Relaxed structures: P63/mmc Co(0001) on Pm-3m AuZn(111)

3 cells of Co(0001) on 1 of AuZn(111), with [01-10] along [10-1]; the film is strained by +4.0% and +4.0% in the plane and −4.3% along its normal. The learned potential PET-MAD placed the film on the substrate, for up to three pairs of terminations. DFT then relaxed up to 6 Å on each side of the interface, with the rest of the substrate held and the rest of the film rigid, and the same atoms of each slab alone.

The interface (Au7Co18Zn7), relaxed in r2SCAN+rVV10:
32
Lattice="4.4404 0 0 -2.2202 3.8455 0 0 0 35.84" pbc="T T F"
Au 0.002 2.559 6.626
Zn 2.222 1.279 7.032
Au 2.221 3.841 8.001
Zn -0.006 2.561 9.176
Au 2.215 1.279 9.911
Zn 4.437 0.001 10.812
Au 0 2.564 11.773
Zn 2.22 1.282 12.679
Au 4.437 0.001 13.558
Zn 0 2.557 14.547
Au 2.225 1.272 15.244
Zn 2.17 3.838 16.38
Au -0.081 2.562 17.299
Zn 2.147 1.275 17.768
Co 0.603 1.271 19.671
Co 2.935 2.58 19.685
Co 0.685 3.763 19.666
Co 3.615 1.246 21.57
Co 1.419 2.527 21.564
Co -0.809 3.837 21.568
Co 0.668 1.266 23.579
Co 2.892 2.548 23.578
Co 0.67 3.826 23.58
Co 3.63 1.264 25.507
Co 1.41 2.546 25.507
Co -0.81 3.828 25.507
Co 0.67 1.264 27.421
Co 2.89 2.546 27.421
Co 0.67 3.828 27.421
Co 3.63 1.264 29.336
Co 1.41 2.546 29.336
Co -0.81 3.828 29.336

The strained slab of P63/mmc Co(0001) alone (Co18), relaxed in r2SCAN+rVV10:
18
Lattice="4.4404 0 0 -2.2202 3.8455 0 0 0 23.04" pbc="T T F"
Co 0.667 1.26 6.688
Co 2.887 2.542 6.688
Co 0.667 3.823 6.688
Co 3.625 1.256 8.555
Co 1.405 2.538 8.555
Co -0.815 3.82 8.555
Co 0.668 1.262 10.559
Co 2.889 2.544 10.559
Co 0.668 3.826 10.559
Co 3.629 1.263 12.477
Co 1.409 2.545 12.477
Co -0.811 3.826 12.477
Co 0.669 1.263 14.392
Co 2.889 2.545 14.392
Co 0.669 3.826 14.392
Co 3.629 1.263 16.306
Co 1.409 2.545 16.306
Co -0.811 3.826 16.306

The interface (Au7Co18Zn7), relaxed in r2SCAN+rVV10:
32
Lattice="4.4404 0 0 -2.2202 3.8455 0 0 0 36" pbc="T T F"
Zn 2.223 1.278 6.556
Au -2.218 3.841 7.14
Zn 0.003 2.56 7.892
Au 2.218 1.274 9.202
Zn 2.218 3.841 9.919
Au -0.003 2.559 10.813
Zn 2.22 1.282 11.788
Au 0 0 12.694
Zn -0.004 2.569 13.564
Au 2.211 1.293 14.558
Zn 0.005 0.005 15.244
Au 0.016 2.566 16.302
Zn 2.27 1.276 17.667
Au -2.166 3.839 17.751
Co 0.797 1.269 19.904
Co -1.437 2.514 19.89
Co 0.757 3.819 19.889
Co -0.7 1.248 21.781
Co 1.52 2.539 21.785
Co -0.704 3.811 21.784
Co 0.785 1.257 23.801
Co -1.439 2.536 23.802
Co 0.781 3.822 23.802
Co -0.698 1.256 25.729
Co 1.522 2.538 25.729
Co -0.698 3.819 25.729
Co 0.782 1.256 27.643
Co -1.438 2.538 27.643
Co 0.782 3.819 27.643
Co -0.698 1.256 29.558
Co 1.522 2.538 29.558
Co -0.698 3.819 29.558
